Relaxed structures: amorphous Ta50Ti29Al21 oxide

A learned potential made each cell by melting and quenching, and DFT then relaxed it at 0 K.

A cell of the glass, with its volume free (Al6O67Ta16Ti9), relaxed in r2SCAN+rVV10:
98
Lattice="10.7684 0 0 0 10.7684 0 0 0 10.7684" pbc="T T T"
O 1.673 9.414 0.232
Ti 1.699 3.878 0.447
Ta 6.849 5.265 0.389
O 9.718 10.193 0.482
O 6.947 3.247 0.575
O 5.02 5.51 0.591
Ta 7.999 10.572 0.975
O 0.965 2.352 1.101
O 0.584 5.225 1.26
O 2.171 7.532 1.581
O 8.396 1.441 1.695
Al 9.609 5.426 1.669
O 1.119 0.128 2.023
O 7.542 5.86 2.038
Al 2.066 9.325 2.031
O 2.681 4.333 2.074
O 3.696 10.02 2.089
O 6.026 0.865 2.181
Al 6.973 2.446 2.244
O 7.625 9.107 2.189
Ti 1.833 6.007 2.532
O 9.654 7.012 2.46
O 9.362 3.99 2.644
Al 1.453 1.706 2.73
O 3.262 2.006 2.77
O 5.612 3.56 2.773
Ta 4.481 0.503 3.155
Ta 7.997 7.576 3.155
Ta 3.978 3.997 3.484
O 3.582 6.002 3.511
O 1.897 8.778 3.716
O 0.826 5.682 3.935
O 6.227 7.206 3.876
O 7.634 2.597 3.953
O 0.499 2.419 4.099
Ta 9.496 3.249 4.335
O 4.707 10.017 4.643
Ti 4.734 6.857 4.741
O 10.733 10.33 4.736
O 5.199 1.665 4.824
O 8.627 8.171 4.829
O 7.759 0.055 4.926
O 3.061 3.426 4.945
O 2.577 0.78 4.976
O 9.589 4.84 5.28
O 5.04 5.146 5.394
Ti 1.422 8.973 5.365
Ta 9.239 9.852 5.643
Ta 6.952 1.676 5.656
O 1.739 7.153 5.819
Ti 1.841 2.303 5.907
Ta 0.537 5.686 5.877
O 8.839 2.296 6.008
Ta 4.071 0.203 6.207
O 4.566 7.742 6.281
O 1.366 4.219 6.475
O 10.632 8.638 6.548
O 2.795 9.495 6.525
O 6.448 3.251 6.723
O 5.991 0.503 6.957
O 0.488 1.835 6.996
O 3.237 1.775 7.147
Ta 5.608 4.821 7.236
O 9.128 0.031 7.293
O 7.025 6.11 7.279
O 10.487 6.242 7.603
Ta 9.547 1.824 7.998
Ta 3.877 8.334 8.017
O 9.394 3.834 8.205
O 4.062 3.956 8.151
O 4.161 10.304 8.205
O 5.993 8.86 8.303
O 4.603 6.366 8.37
O 2.002 7.929 8.426
Ti 7.137 7.486 8.49
O 8.764 8.242 8.466
Ta 10.671 8.309 8.472
O 7.755 1.829 8.688
Al 5.917 10.689 8.735
Ti 3.521 2.137 9.025
O 0.316 9.976 9.076
Ta 10.228 5.137 9.214
O 6.281 4.393 9.264
O 5.24 1.594 9.394
O 0.882 4.039 9.549
O 10.321 1.54 9.683
Al 6.636 2.687 9.67
O 2.268 1.101 9.815
Ti 4.1 5.122 9.777
O 0.145 7.053 9.936
O 3.89 8.192 9.988
O 7.07 6.87 10.172
O 6.923 10.537 10.225
O 2.552 5.796 10.343
Ti 2.229 7.68 10.398
O 3.397 3.395 10.451
Ta 0.705 0.355 10.73
O 9.012 5.12 10.731

A cell of the glass, with its volume free (Al7O66Ta15Ti9), relaxed in r2SCAN+rVV10:
97
Lattice="10.6525 0 0 0 10.6525 0 0 0 10.6525" pbc="T T T"
O 3.212 9.062 0.17
Ta 0.309 1.245 0.281
O 8.572 8.043 0.287
Al 6.013 1.063 0.497
O 2.125 1.204 0.501
O 10.426 3.424 0.456
O 10.445 5.902 0.526
O 0.312 9.872 0.503
Ta 10.514 8.11 0.772
Al 3.492 0.117 0.879
Ta 6.495 8.958 1.026
Ta 3.289 7.183 1.329
Ta 4.831 3.861 1.375
O 5.182 10.249 1.395
O 4.821 2.03 1.518
O 7.449 0.604 1.638
O 3.238 5.158 1.552
O 1.551 7.609 1.63
O 6.476 4.703 1.662
Al 10.123 4.712 1.878
O 5.032 7.822 1.954
O 10.253 1.32 2.078
O 8.743 5.853 2.467
O 9.933 8.197 2.606
O 2.755 10.543 2.589
O 9.043 3.499 2.713
O 7.366 8.659 2.663
Ta 8.522 1.534 2.788
O 0.836 4.983 2.934
O 6.89 2.646 3.322
O 4.428 3.934 3.338
Ta 7.458 4.55 3.337
O 3.39 6.731 3.43
Ti 8.49 7.463 3.432
O 2.199 2.755 3.511
Ta 2.555 4.72 3.527
O 6.606 6.386 3.746
Ta 2.776 1.03 4.018
Ti 5.053 7.503 3.959
O 8.735 0.438 4.276
O 4.626 0.948 4.362
O 5.19 9.082 4.717
Ti 5.427 2.763 4.775
O 8.662 5.283 4.948
O 6.358 4.334 5.032
O 7.962 7.67 5.232
O 2.418 5.107 5.355
O 1.897 0.486 5.572
O 6.574 1.549 5.631
O 9.126 2.746 5.626
O 5.053 6.617 5.745
Al 5.668 10.548 5.661
O 3.896 2.979 5.752
Ti 6.937 6.06 5.863
Ta 8.465 1.056 6.111
O 7.379 10.007 6.39
O 0.996 2.899 6.547
Ti 9.336 4.371 6.454
Ti 2.604 3.819 6.709
O 10.018 8.183 6.67
Al 8.25 8.502 6.782
O 10.054 0.413 6.979
O 0.11 5.396 7.002
Al 3.808 6.801 6.999
O 7.61 4.718 7.096
O 4.811 0.218 7.159
O 2.122 7.405 7.279
Ta 1.193 1.136 7.394
O 7.155 7.153 7.494
O 3.66 5.176 7.711
Ti 0.303 7.14 7.668
O 7.83 1.569 7.979
O 2.872 2.233 7.953
O 5.635 2.982 7.995
O 4.285 8.103 8.107
Ti 4.509 1.507 8.314
O 2.143 10.241 8.267
O 9.273 3.653 8.521
O 8.446 8.891 8.561
Ta 7.244 3.418 8.833
O 9.545 6.349 8.935
Ti 8.138 0.001 9.031
Ta 2.706 8.603 8.984
O 0.535 1.736 9.052
O 1.603 4.573 9.177
Al 3.274 5.06 9.42
Ta 7.721 7.054 9.371
O 0.868 7.9 9.449
Ta 10.478 4.682 9.619
O 7.282 5.206 9.646
O 4.506 0.845 10.007
O 3.238 6.667 10.123
O 6.75 10.281 10.128
O 9.211 0.657 10.193
O 4.397 4.035 10.209
O 6.164 7.649 10.315
O 6.885 2.499 10.407

A cell of the glass, with its volume free (Al6O67Ta16Ti9), relaxed in r2SCAN+rVV10:
98
Lattice="10.6725 0 0 0 10.6725 0 0 0 10.6725" pbc="T T T"
O 6.816 3.353 0.125
O 5.405 6.551 0.087
O 7.59 0.423 0.526
O 2.951 0.826 0.644
Ta 2.065 2.474 0.718
O 2.203 6.08 0.739
Al 3.767 7.126 0.733
O 9.986 9.863 0.733
Ta 9.384 0.858 1.1
O 3.654 3.379 1.321
O 7.814 5.586 1.267
O 7.581 8.297 1.3
O 3.4 8.81 1.416
O 0.623 1.588 1.556
O 9.001 2.99 1.928
Ta 7.317 3.861 1.914
O 1.175 3.89 2.015
O 0.004 6.326 1.979
O 6.129 2.351 2.618
O 3.696 6.611 2.557
O 5.579 4.81 2.662
Ta 1.918 5.619 2.677
Ti 4.423 3.332 2.92
O 9.714 0.928 3.118
Ti 10.574 2.671 3.168
Ta 7.54 8.469 3.175
O 5.887 7.673 3.343
Ti 3.012 8.708 3.266
O 1.565 7.562 3.449
O 7.28 10.39 3.438
O 2.357 10.288 3.49
Al 5.058 6.177 3.642
O 9.55 8.966 3.552
O 8.415 6.758 3.652
O 4.015 1.777 3.849
O 7.68 4.314 3.777
O 3.084 4.496 3.795
Ta 10.204 7.198 3.879
Ti 6.012 1.437 4.341
O 0.688 5.288 4.255
Al 8.783 0.173 4.384
O 1.49 2.434 4.376
Al 2.574 1.007 4.53
O 9.741 3.048 4.673
O 3.998 8.378 4.923
O 7.777 1.545 5.097
O 5.869 3.078 5.219
O 5.172 0.171 5.365
Ta 7.932 3.554 5.386
O 4.805 5.902 5.37
O 7.355 8.727 5.405
Ta 1.699 4.058 5.556
O 10.434 7.494 5.721
O 8.925 5.132 5.83
O 9.465 10.312 5.9
O 2.144 0.355 6.073
Ti 5.776 9.334 6.069
O 3.365 3.619 6.286
O 2.102 5.978 6.367
Ti 3.698 7.226 6.352
Ti 4.913 4.462 6.856
O 0.71 3.516 7.007
O 6.892 4.399 6.992
O 2.275 8.403 7.072
Ta 8.634 9.175 7.112
O 4.914 8.295 7.346
Ta 0.813 7.108 7.369
O 8.172 7.357 7.392
Ti 8.531 5.602 7.519
O 6.865 10.023 7.463
Ti 1.646 10.308 7.573
O 10.276 5.738 7.895
O 4.48 6.01 7.861
O 10.525 8.805 7.925
O 0.351 1.014 8.029
O 8.814 3.331 8.07
O 3.142 0.005 8.497
O 5.128 3.53 8.454
Ta 10.597 2.69 8.681
O 6.908 1.504 8.796
Ta 6.936 3.385 8.929
Al 5.061 7.392 8.944
O 8.721 9.828 9.028
O 7.508 5.451 9.253
O 1.262 6.935 9.252
O 6.604 8.276 9.423
O 1.675 2.828 9.632
Ta 6.839 10.44 9.573
O 3.646 8.013 9.793
Al 10.21 9.105 9.793
O 1.292 9.578 9.869
O 10.471 4.465 10.132
O 5.095 10.315 10.147
O 9.714 1.813 10.173
O 9.481 7.387 10.255
Ta 3.128 9.899 10.257
Ta 7.374 6.892 10.637
Ta 0.27 6.115 10.659

A cell of the glass, with its volume free (Al7O66Ta15Ti9), relaxed in r2SCAN+rVV10:
97
Lattice="10.9415 0 0 0 10.9415 0 0 0 10.9415" pbc="T T T"
Ti 5.025 1.105 0.095
O 9.386 2.353 0.141
O 6.774 1.544 0.204
O 3.073 5.969 0.195
Ti 9.33 9.735 0.259
O 0.168 10.384 0.362
Ta 10.139 6.333 0.721
Ta 3.781 4.232 0.796
O 5.558 4.978 0.796
O 6.156 7.761 0.864
O 9.244 8.113 0.891
Ta 1.655 0.255 1.128
O 4.427 2.387 1.168
Ti 4.654 8.89 1.158
Ta 8.206 1.886 1.411
Ti 6.806 6.17 1.381
O 8.357 10.784 1.493
O 1.29 2.095 1.604
O 5.521 10.478 1.655
O 3.029 10.13 1.966
O 7.501 3.431 2.244
O 8.633 5.797 2.219
O 0.122 6.134 2.338
O 3.006 4.288 2.462
O 4.024 7.816 2.452
Al 6.975 10.477 2.59
O 9.647 1.755 2.87
O 1.119 0.137 3.074
O 6.214 6.405 3.217
O 7.007 1.164 3.319
Ta 0.432 2.049 3.341
Ta 9.822 5.339 3.637
O 7.513 9.158 3.595
O 0.161 3.898 3.719
Ti 2.838 10.335 3.935
Ta 6.936 2.937 4.074
O 5.276 3.693 4.094
Al 3.645 4.356 4.063
Ta 4.833 7.307 4.089
O 3.334 0.979 4.536
O 3.572 6.053 4.53
O 4.431 9.274 4.539
O 8.456 4.111 4.589
O 9.847 6.767 4.769
O 9.334 0.121 5.163
O 0.862 1.604 5.224
O 2.634 3.68 5.307
O 1.799 9.698 5.269
Ta 8.159 9.661 5.29
O 6.573 10.34 5.89
O 7.092 2.499 5.978
O 5.43 7.527 6.009
Ti 2.762 1.889 6.1
Al 10.461 0.973 6.207
Al 5.174 9.328 6.274
O 0.531 5.494 6.359
O 8.795 8.355 6.45
O 4.527 2.085 6.601
O 9.803 2.49 6.663
Ti 8.498 3.611 6.745
O 8.644 5.465 6.809
Ta 10.137 6.906 6.759
Ta 2.264 4.901 6.961
O 0.619 8.092 6.969
O 4.095 5.316 7.08
O 3.664 9.687 7.143
Ta 1.581 9.769 7.187
O 10.934 10.729 7.366
O 2.332 0.808 7.585
Al 5.147 6.638 7.55
O 2.162 3.213 7.683
Ta 5.936 2.24 7.826
O 5.848 9.09 8.007
O 6.941 3.829 8.122
O 6.976 0.776 8.207
O 6.596 6.393 8.448
O 1.865 5.898 8.58
O 9.266 3.91 8.723
O 9.613 6.801 8.651
O 4.062 7.372 8.74
Ta 8.171 5.559 8.886
O 2.065 9.016 8.911
Ti 4.124 9.204 8.956
Al 6.804 10.17 9.022
Ti 2.322 2.038 9.267
O 4.782 2.006 9.324
O 0.613 2.103 9.558
O 8.329 9.793 9.745
Ta 2.278 7.139 9.937
Al 10.339 3.29 9.962
O 5.315 10.276 10.063
O 2.816 3.486 10.289
O 2.874 0.683 10.61
O 8.174 5.851 10.788
O 0.609 7.339 10.782
O 3.464 8.618 10.757
O 10.685 4.739 10.869

A cell of the glass, with its volume free (Al7O66Ta15Ti9), relaxed in r2SCAN+rVV10:
97
Lattice="10.8234 0 0 0 10.8234 0 0 0 10.8234" pbc="T T T"
O 7.327 8.741 0.005
O 2.228 6.739 0.058
O 0.806 0.22 0.168
O 8.155 1.03 0.214
O 5.719 2.08 0.292
O 8.123 3.751 0.417
O 10.645 4.88 0.447
Ta 9.742 0.187 0.603
O 3.389 3.968 0.726
Ti 1.67 4.983 0.656
O 7.552 6.261 0.997
Al 7.36 2.324 1.064
Al 5.822 5.88 1.124
O 4.852 7.417 1.091
Ti 5.98 8.976 1.189
O 2.471 9.236 1.315
Ti 4.419 1.278 1.452
Al 3.079 7.492 1.543
Ti 8.636 7.968 1.558
O 10.209 1.744 1.806
O 9.493 9.642 1.788
O 5.247 10.57 1.78
O 2.487 0.956 2.185
O 1.597 3.546 2.225
O 2.571 5.893 2.238
O 7.038 8.494 2.495
O 5.26 5.169 2.669
O 9.533 6.977 2.695
O 7.368 2.14 2.76
O 4.384 2.537 2.785
Ta 3.574 4.243 2.797
Ta 0.857 1.934 2.857
Ta 2.461 10.042 3.168
O 3.299 8.213 3.305
O 0.742 0.033 3.647
O 3.999 10.755 4.015
O 7.624 6.109 4.24
Al 7.263 2.335 4.434
O 0.364 2.714 4.528
O 2.825 4.158 4.551
O 10.616 5.368 4.618
Ti 9.419 6.694 4.553
O 10.067 8.437 4.812
O 6.084 3.553 4.875
Ta 6.131 5.385 5.009
O 4.546 6.441 4.969
O 1.848 6.577 5.077
O 1.991 9.347 5.067
Ta 3.228 7.743 5.257
O 6.606 0.899 5.432
Ta 1.323 4.741 5.634
Ta 4.85 0.202 5.689
O 9.577 0.381 5.71
O 8.542 2.538 5.675
Ta 0.103 9.86 5.674
O 3.749 1.689 5.937
O 4.718 9.087 5.915
Ta 10.569 2.144 6.344
O 1.091 0.723 6.39
O 8.915 6.501 6.504
O 10.434 4.125 6.79
O 6.435 5.652 6.805
O 1.616 2.994 6.871
Ta 7.924 1.186 7.136
O 1.927 5.499 7.219
O 3.023 7.844 7.318
O 10.738 9.102 7.352
Ti 2.726 1.709 7.464
O 4.538 0.019 7.649
Al 9.809 5.493 7.627
O 7.701 10.272 7.641
Al 7.476 6.754 7.674
O 9.549 1.752 7.956
Ti 4.524 8.884 7.981
O 6.128 8.026 8.198
O 6.628 1.943 8.252
O 8.469 7.974 8.512
O 2.096 0.378 8.625
O 0.119 6.5 8.573
O 3.93 2.632 8.721
O 3.976 5.94 8.839
Ta 2.214 6.601 8.823
O 8.494 5.384 8.863
Ta 10.25 8.347 9.115
Al 7.287 9.256 9.077
Ti 5.341 1.213 9.412
O 1.342 8.557 9.483
O 3.792 8.965 9.61
O 6.035 10.451 9.645
Ti 4.029 4.305 9.75
O 2.013 4.683 9.656
O 9.57 9.981 9.784
Ta 2.303 10.211 10.176
O 3.698 0.689 10.619
O 5.534 4.866 10.552
Ta 8.894 5.335 10.761
O 9.655 7.354 10.792
